Relaxed structures: Pm-3m YZn(100) on Fm-3m TaN(100)

4 cells of YZn(100) on 5 of TaN(100), with [001] along [01-3]; the film is strained by −2.4% and −2.4% in the plane and +2.3% along its normal. The learned potential PET-MAD placed the film on the substrate, for up to three pairs of terminations. DFT then relaxed up to 6 Å on each side of the interface, with the rest of the substrate held and the rest of the film rigid, and the same atoms of each slab alone.

The interface (30 N, 30 Ta, 16 Y and 16 Zn atoms), relaxed in r2SCAN+rVV10:
92
Lattice="3.1032 6.2063 0 -6.2063 3.1032 0 0 0 40.32" pbc="T T F"
N -3.381 3.003 6.882
N -0.277 3.003 6.882
N -3.381 6.106 6.882
N -0.277 6.106 6.882
N 2.826 6.106 6.882
Ta -1.831 1.448 7.243
Ta -4.934 4.551 7.243
Ta -1.831 4.551 7.243
Ta 1.272 4.551 7.243
Ta -1.831 7.654 7.243
Ta -3.341 3.025 9.168
Ta -0.238 3.025 9.168
Ta -3.341 6.128 9.168
Ta -0.238 6.128 9.168
Ta 2.865 6.128 9.168
N -1.789 1.476 9.42
N -4.892 4.58 9.42
N -1.789 4.58 9.42
N 1.314 4.58 9.42
N -1.789 7.683 9.42
N -3.404 3.011 11.423
N -0.301 3.011 11.423
N -3.404 6.114 11.423
N -0.301 6.114 11.423
N 2.802 6.114 11.423
Ta -1.844 1.462 11.634
Ta -4.947 4.565 11.634
Ta -1.844 4.565 11.634
Ta 1.259 4.565 11.634
Ta -1.844 7.668 11.634
Ta 0.019 0.1 13.612
Ta -3.081 3.196 13.613
Ta 0.026 3.19 13.632
Ta -3.084 6.293 13.618
Ta 0.031 6.279 13.617
N -1.542 7.841 13.871
N -1.551 1.632 13.97
N -4.648 4.733 13.975
N -1.555 4.729 13.976
N 1.558 4.738 13.977
N -0.015 0.029 15.893
N -3.175 3.097 15.906
N -0.063 3.142 15.91
N -3.16 6.284 15.887
N -0.104 6.261 15.887
Ta -1.639 7.777 16.079
Ta -1.61 1.553 16.18
Ta -4.693 4.701 16.183
Ta -1.643 4.68 16.183
Ta 1.461 4.713 16.183
N -1.598 7.796 18.117
Ta -0.169 0.117 18.178
Ta -0.042 3.132 18.206
Ta -3.066 3.256 18.177
Ta -3.23 6.123 18.178
Ta 0.064 6.159 18.177
N -1.677 1.652 18.483
N -4.762 4.608 18.488
N 1.581 4.626 18.482
N -1.532 4.765 18.488
Y -2.161 1.764 20.828
Y -4.886 4.112 20.824
Y 2.069 4.497 20.826
Y -1.414 5.246 20.828
Zn -0.043 3.132 22.699
Zn -1.599 7.776 22.68
Zn -3.163 4.69 23.009
Zn 1.474 6.225 23.009
Y -2.408 2.427 24.582
Y -5.565 3.879 24.578
Y -0.767 5.474 24.591
Y -3.916 6.936 24.588
Zn -0.06 3.127 26.422
Zn -3.164 4.679 26.422
Zn 1.491 6.23 26.422
Zn -1.612 7.782 26.422
Y -2.388 2.351 28.239
Y -5.491 3.903 28.239
Y -0.836 5.454 28.239
Y -3.939 7.006 28.239
Zn -0.058 3.128 30.053
Zn -3.161 4.68 30.053
Zn 1.493 6.232 30.053
Zn -1.61 7.783 30.053
Y -2.389 2.346 31.876
Y -5.492 3.898 31.876
Y -0.838 5.449 31.876
Y -3.941 7.001 31.876
Zn -0.059 3.123 33.561
Zn -3.162 4.674 33.561
Zn 1.493 6.226 33.561
Zn -1.61 7.777 33.561

The strained slab of Pm-3m YZn(100) alone (16 Y and 16 Zn atoms), relaxed in r2SCAN+rVV10:
32
Lattice="3.1032 6.2063 0 -6.2063 3.1032 0 0 0 25.6" pbc="T T F"
Y -2.54 2.274 6.493
Y -5.643 3.826 6.493
Y -0.988 5.377 6.493
Y -4.091 6.929 6.493
Zn -0.212 3.051 8.214
Zn -3.315 4.602 8.214
Zn 1.339 6.154 8.214
Zn -1.764 7.705 8.214
Y -2.539 2.275 10.085
Y -5.643 3.827 10.085
Y -0.988 5.378 10.085
Y -4.091 6.93 10.085
Zn -0.212 3.051 11.911
Zn -3.315 4.603 11.911
Zn 1.339 6.154 11.911
Zn -1.764 7.706 11.911
Y -2.539 2.275 13.729
Y -5.643 3.827 13.729
Y -0.988 5.378 13.729
Y -4.091 6.93 13.729
Zn -0.21 3.053 15.542
Zn -3.313 4.604 15.542
Zn 1.342 6.156 15.542
Zn -1.761 7.707 15.542
Y -2.541 2.27 17.365
Y -5.644 3.822 17.365
Y -0.989 5.373 17.365
Y -4.093 6.925 17.365
Zn -0.21 3.047 19.05
Zn -3.314 4.598 19.05
Zn 1.341 6.15 19.05
Zn -1.762 7.701 19.05

The interface (30 N, 30 Ta, 16 Y and 16 Zn atoms), relaxed in r2SCAN+rVV10:
92
Lattice="3.1032 6.2063 0 -6.2063 3.1032 0 0 0 40.32" pbc="T T F"
N -3.381 3.003 7.195
N -0.277 3.003 7.195
N -3.381 6.106 7.195
N -0.277 6.106 7.195
N 2.826 6.106 7.195
Ta -1.831 1.448 7.556
Ta -4.934 4.551 7.556
Ta -1.831 4.551 7.556
Ta 1.272 4.551 7.556
Ta -1.831 7.654 7.556
Ta -3.341 3.025 9.482
Ta -0.238 3.025 9.482
Ta -3.341 6.128 9.482
Ta -0.238 6.128 9.482
Ta 2.865 6.128 9.482
N -1.789 1.476 9.733
N -4.892 4.58 9.733
N -1.789 4.58 9.733
N 1.314 4.58 9.733
N -1.789 7.683 9.733
N -3.404 3.011 11.736
N -0.301 3.011 11.736
N -3.404 6.114 11.736
N -0.301 6.114 11.736
N 2.802 6.114 11.736
Ta -1.844 1.462 11.947
Ta -4.947 4.565 11.947
Ta -1.844 4.565 11.947
Ta 1.259 4.565 11.947
Ta -1.844 7.668 11.947
Ta -6.171 3.172 13.936
Ta -3.065 3.182 13.939
Ta 0.029 3.181 13.933
Ta -3.058 6.279 13.937
Ta 0.031 6.279 13.946
N -1.534 1.615 14.242
N -4.647 4.73 14.236
N -1.54 4.714 14.323
N 1.565 4.719 14.264
N -1.536 7.832 14.276
N -3.192 3.154 16.134
N -3.14 6.249 16.112
N -0.063 3.082 16.211
N -0.003 6.226 16.213
N -0.08 0.059 16.28
Ta -1.699 1.653 16.454
Ta 1.484 4.617 16.485
Ta -4.656 4.67 16.48
Ta -1.616 4.681 16.532
Ta -1.634 7.764 16.495
Ta -3.068 3.104 18.531
Ta 0 3.3 18.516
Ta -0.192 6.275 18.536
Ta -3.093 9.228 18.514
N -1.52 1.547 18.576
Ta -3.172 6.141 18.57
N -4.75 4.673 18.66
N 1.515 4.757 18.702
N -1.593 7.781 18.768
N -1.623 4.677 18.981
Zn -0.844 1.799 20.692
Zn -4.47 3.744 20.81
Zn 1.128 5.523 20.828
Zn -2.665 7.383 20.954
Y -1.68 4.624 21.398
Y -0.13 7.77 22.425
Y 1.341 3.096 22.457
Y 2.948 6.27 22.884
Zn -1.06 2.636 24.228
Zn -3.731 3.984 24.193
Zn 0.348 5.364 24.21
Zn -2.4 6.721 24.158
Y 1.388 3.135 26.109
Y -1.715 4.687 26.109
Y 2.94 6.238 26.109
Y -0.163 7.79 26.109
Zn -0.939 2.359 27.927
Zn -4.042 3.911 27.927
Zn 0.612 5.463 27.927
Zn -2.491 7.014 27.927
Y 1.387 3.133 29.72
Y -1.716 4.684 29.72
Y 2.939 6.236 29.72
Y -0.164 7.787 29.72
Zn -0.941 2.357 31.594
Zn -4.044 3.909 31.594
Zn 0.611 5.461 31.594
Zn -2.492 7.012 31.594
Y 1.385 3.127 33.287
Y -1.718 4.679 33.287
Y 2.937 6.231 33.287
Y -0.166 7.782 33.287

The strained slab of Pm-3m YZn(100) alone (16 Y and 16 Zn atoms), relaxed in r2SCAN+rVV10:
32
Lattice="3.1032 6.2063 0 -6.2063 3.1032 0 0 0 25.6" pbc="T T F"
Zn -0.863 1.806 6.446
Zn -4.584 3.667 6.446
Zn 1.001 5.533 6.447
Zn -2.721 7.394 6.447
Y -1.791 4.601 7.714
Y 1.312 3.048 8.167
Y -0.239 7.704 8.171
Y 2.864 6.153 8.483
Zn -1.094 2.515 9.967
Zn -3.878 3.908 9.967
Zn 0.297 5.295 9.966
Zn -2.489 6.688 9.966
Y 1.313 3.051 11.876
Y -1.79 4.603 11.876
Y 2.864 6.154 11.876
Y -0.239 7.706 11.876
Zn -1.015 2.275 13.694
Zn -4.118 3.827 13.694
Zn 0.537 5.378 13.694
Zn -2.566 6.93 13.694
Y 1.312 3.049 15.487
Y -1.791 4.6 15.487
Y 2.864 6.152 15.487
Y -0.24 7.703 15.487
Zn -1.016 2.273 17.361
Zn -4.119 3.825 17.361
Zn 0.536 5.376 17.361
Zn -2.567 6.928 17.361
Y 1.31 3.043 19.055
Y -1.793 4.595 19.055
Y 2.861 6.146 19.055
Y -0.242 7.698 19.055
